Relaxed crystal structures

Lu2RuO6 (I4/mmm), relaxed in r2SCAN:
{"group": "I4/mmm", "cell": {"a": 3.69, "c": 16.409}, "sites": [["Lu", "4e", 0, 0, 0.3187], ["Ru", "2a", 0, 0, 0], ["O", "4c", 0, 0.5, 0], ["O", "4d", 0, 0.5, 0.25], ["O", "4e", 0, 0, 0.1164]]}

Lu2RuO6 (P321), relaxed in r2SCAN:
{"group": "P321", "cell": {"a": 8.883, "c": 5.021}, "sites": [["Lu", "3e", 0.3724, 0, 0], ["Lu", "3f", 0.7119, 0, 0.5], ["Ru", "1a", 0, 0, 0], ["Ru", "2d", "1/3", "2/3", 0.4915], ["O", "6g", 0.1228, 0.9182, 0.7829], ["O", "6g", 0.4173, 0.5478, 0.7079], ["O", "6g", 0.2351, 0.7712, 0.2703]]}

Lu2RuO6 (P2/c), relaxed in r2SCAN:
{"group": "P2/c", "cell": {"a": 7.539, "b": 5.211, "c": 11.137, "beta": 104.67}, "sites": [["Lu", "2e", 0, 0.735, 0.25], ["Lu", "2f", 0.5, 0.6827, 0.25], ["Lu", "4g", 0.1976, 0.187, 0.0773], ["Ru", "4g", 0.2838, 0.2545, 0.3882], ["O", "4g", 0.1458, 0.5151, 0.4308], ["O", "4g", 0.5133, 0.3657, 0.3914], ["O", "4g", 0.29, 0.9896, 0.2711], ["O", "4g", 0.0585, 0.032, 0.3961], ["O", "4g", 0.3689, 0.1432, 0.5519], ["O", "4g", 0.2178, 0.4732, 0.2247]]}

Lu2RuO6 (P212121), relaxed in r2SCAN:
{"group": "P2_12_12_1", "cell": {"a": 8.852, "b": 5.13, "c": 9.698}, "sites": [["Lu", "4a", 0.8511, 0.2307, 0.2774], ["Lu", "4a", 0.9652, 0.2115, 0.8773], ["Ru", "4a", 0.2493, 0.2071, 0.406], ["O", "4a", 0.1964, 0.4184, 0.5571], ["O", "4a", 0.0922, 0.3318, 0.2838], ["O", "4a", 0.3626, 0.4828, 0.3272], ["O", "4a", 0.3878, 0.0467, 0.5206], ["O", "4a", 0.1104, 0.9239, 0.4329], ["O", "4a", 0.3448, 0.998, 0.2558]]}

Lu2RuO6 (C2/c), relaxed in r2SCAN:
{"group": "C2/c", "cell": {"a": 16.015, "b": 10.892, "c": 5.266, "beta": 108.77}, "sites": [["Lu", "4e", 0, 0.1361, 0.25], ["Lu", "4e", 0, 0.6034, 0.25], ["Lu", "8f", 0.1736, 0.3909, 0.37], ["Ru", "8f", 0.1513, 0.1456, 0.9493], ["O", "8f", 0.0763, 0.0331, 0.9907], ["O", "8f", 0.092, 0.5223, 0.0705], ["O", "8f", 0.0717, 0.2675, 0.0815], ["O", "8f", 0.1065, 0.2175, 0.6282], ["O", "8f", 0.236, 0.0495, 0.8737], ["O", "8f", 0.2305, 0.206, 0.2493]]}

Lu2RuO6 (Pbca), relaxed in r2SCAN:
{"group": "Pbca", "cell": {"a": 15.429, "b": 10.69, "c": 5.331}, "sites": [["Lu", "8c", 0.7365, 0.869, -0.0328], ["Lu", "8c", 0.9245, 0.1383, 0.9421], ["Ru", "8c", 0.9014, 0.8925, 0.5559], ["O", "8c", 0.8295, 0.771, 0.6489], ["O", "8c", 0.8435, 0.2657, 0.7128], ["O", "8c", 0.8184, 0.0099, 0.7632], ["O", "8c", 0.8629, 0.9817, 0.2961], ["O", "8c", 0.9894, 0.805, 0.3935], ["O", "8c", 0.9753, 0.9498, 0.7893]]}

Lu2RuO6 (I41/acd), relaxed in r2SCAN:
{"group": "I4_1/acd", "origin": 2, "cell": {"a": 5.367, "c": 30.328}, "sites": [["Lu", "16d", 0, 0.25, 0.5366], ["Ru", "8a", 0, 0.25, 0.375], ["O", "16e", 0.2585, 0, 0.25], ["O", "32g", 0.1795, 0.4259, 0.4139]]}

Lu2RuO6 (Pc), relaxed in r2SCAN:
{"group": "Pc", "cell": {"a": 5.386, "b": 15.293, "c": 5.351, "beta": 92.52}, "sites": [["Lu", "2a", 0, 0.0687, 0], ["Lu", "2a", 0.1373, 0.4309, 0.9465], ["Lu", "2a", 0.4962, 0.0727, 0.4701], ["Lu", "2a", 0.6372, 0.4284, 0.4886], ["Ru", "2a", 0.0376, 0.2517, 0.4342], ["Ru", "2a", 0.5246, 0.2449, 0.9827], ["O", "2a", 0.193, 0.3031, 0.1828], ["O", "2a", 0.2489, 0.0114, 0.739], ["O", "2a", 0.3109, 0.2035, 0.6219], ["O", "2a", 0.3642, 0.1516, 0.1078], ["O", "2a", 0.3838, 0.4906, 0.2179], ["O", "2a", 0.4769, 0.3487, 0.8293], ["O", "2a", 0.6988, 0.2942, 0.2634], ["O", "2a", 0.7449, 0.0055, 0.7287], ["O", "2a", 0.7852, 0.1937, 0.8586], ["O", "2a", 0.8817, 0.4859, 0.2178], ["O", "2a", 0.9017, 0.1467, 0.3762], ["O", "2a", 0.9716, 0.3395, 0.642]]}

Lu2TeO6 (Aea2), no spin, relaxed in r2SCAN:
{"group": "Aea2", "cell": {"a": 5.151, "b": 16.19, "c": 5.439}, "sites": [["Lu", "8b", 0.0246, 0.1828, 0], ["Te", "4a", 0, 0, 0.3498], ["O", "8b", 0.16, 0.1017, 0.3291], ["O", "8b", 0.2397, 0.4534, 0.5839], ["O", "8b", 0.2479, 0.2624, 0.2453]]}

Lu2RuO6 (P-1), relaxed in r2SCAN:
{"group": "P-1", "cell": {"a": 8.103, "b": 5.413, "c": 5.287, "alpha": 88.3, "beta": 93.53, "gamma": 109.17}, "sites": [["Lu", "2i", 0.3558, 0.9138, 0.2358], ["Lu", "2i", 0.359, 0.448, 0.7377], ["Ru", "2i", 0.011, 0.1719, 0.2473], ["O", "2i", 0.4802, 0.2359, 0.5007], ["O", "2i", 0.4945, 0.2497, 0.0003], ["O", "2i", 0.133, 0.1785, 0.9487], ["O", "2i", 0.1123, 0.9332, 0.4245], ["O", "2i", 0.1789, 0.4584, 0.3654], ["O", "2i", 0.1701, 0.7295, 0.8616]]}

Lu2TeO6 (P2/c), no spin, relaxed in r2SCAN:
{"group": "P2/c", "cell": {"a": 7.536, "b": 5.312, "c": 11.254, "beta": 104.22}, "sites": [["Lu", "2e", 0, 0.7451, 0.25], ["Lu", "2f", 0.5, 0.6891, 0.25], ["Lu", "4g", 0.2134, 0.1887, 0.0781], ["Te", "4g", 0.2734, 0.2588, 0.3847], ["O", "4g", 0.1542, 0.5468, 0.4313], ["O", "4g", 0.5096, 0.3741, 0.384], ["O", "4g", 0.2932, 0.977, 0.2744], ["O", "4g", 0.0554, 0.0573, 0.3933], ["O", "4g", 0.3609, 0.1466, 0.55], ["O", "4g", 0.2031, 0.452, 0.2271]]}

Lu2TeO6 (C2/c), no spin, relaxed in r2SCAN:
{"group": "C2/c", "cell": {"a": 15.57, "b": 5.476, "c": 5.25, "beta": 93.69}, "sites": [["Lu", "8f", 0.1803, 0.2285, 0.2341], ["Te", "4e", 0, 0.6718, 0.25], ["O", "8f", 0.0642, 0.3962, 0.4388], ["O", "8f", 0.0858, 0.1232, 0.8813], ["O", "8f", 0.2433, 0.4971, 0.5001]]}

Lu2RuO6 (P-1), relaxed in HSE06:
{"group": "P-1", "cell": {"a": 8.147, "b": 5.471, "c": 5.293, "alpha": 88, "beta": 93.57, "gamma": 109.39}, "sites": [["Lu", "2i", 0.3566, 0.9195, 0.2359], ["Lu", "2i", 0.361, 0.4429, 0.7383], ["Ru", "2i", 0.0138, 0.1699, 0.2471], ["O", "2i", 0.4834, 0.2373, 0.5008], ["O", "2i", 0.4999, 0.2521, 0.0006], ["O", "2i", 0.1344, 0.1791, 0.9516], ["O", "2i", 0.11, 0.9324, 0.4216], ["O", "2i", 0.1754, 0.4498, 0.3661], ["O", "2i", 0.1658, 0.7404, 0.8609]]}

Lu2RuO6 (C2/c), relaxed in HSE06:
{"group": "C2/c", "cell": {"a": 16.044, "b": 10.947, "c": 5.296, "beta": 109.09}, "sites": [["Lu", "4e", 0, 0.1368, 0.25], ["Lu", "4e", 0, 0.6022, 0.25], ["Lu", "8f", 0.1746, 0.3927, 0.3658], ["Ru", "8f", 0.1505, 0.1456, 0.9541], ["O", "8f", 0.0767, 0.0341, 0.9935], ["O", "8f", 0.0923, 0.5227, 0.0667], ["O", "8f", 0.0715, 0.2669, 0.0821], ["O", "8f", 0.1076, 0.2158, 0.6384], ["O", "8f", 0.235, 0.0512, 0.8818], ["O", "8f", 0.2288, 0.2053, 0.2503]]}

Lu2RuO6 (Pbca), relaxed in r2SCAN:
{"group": "Pbca", "cell": {"a": 5.492, "b": 15.399, "c": 10.324}, "sites": [["Lu", "8c", 0.0435, 0.2293, 0.1466], ["Lu", "8c", 0.0923, 0.0603, 0.362], ["Ru", "8c", 0.1037, 0.1223, 0.8781], ["O", "8c", 0.0962, 0.026, 0.7792], ["O", "8c", 0.091, 0.603, 0.4869], ["O", "8c", 0.1186, 0.5735, 0.9597], ["O", "8c", 0.1784, 0.2358, 0.9417], ["O", "8c", 0.1734, 0.6762, 0.7275], ["O", "8c", 0.1849, 0.6426, 0.2299]]}
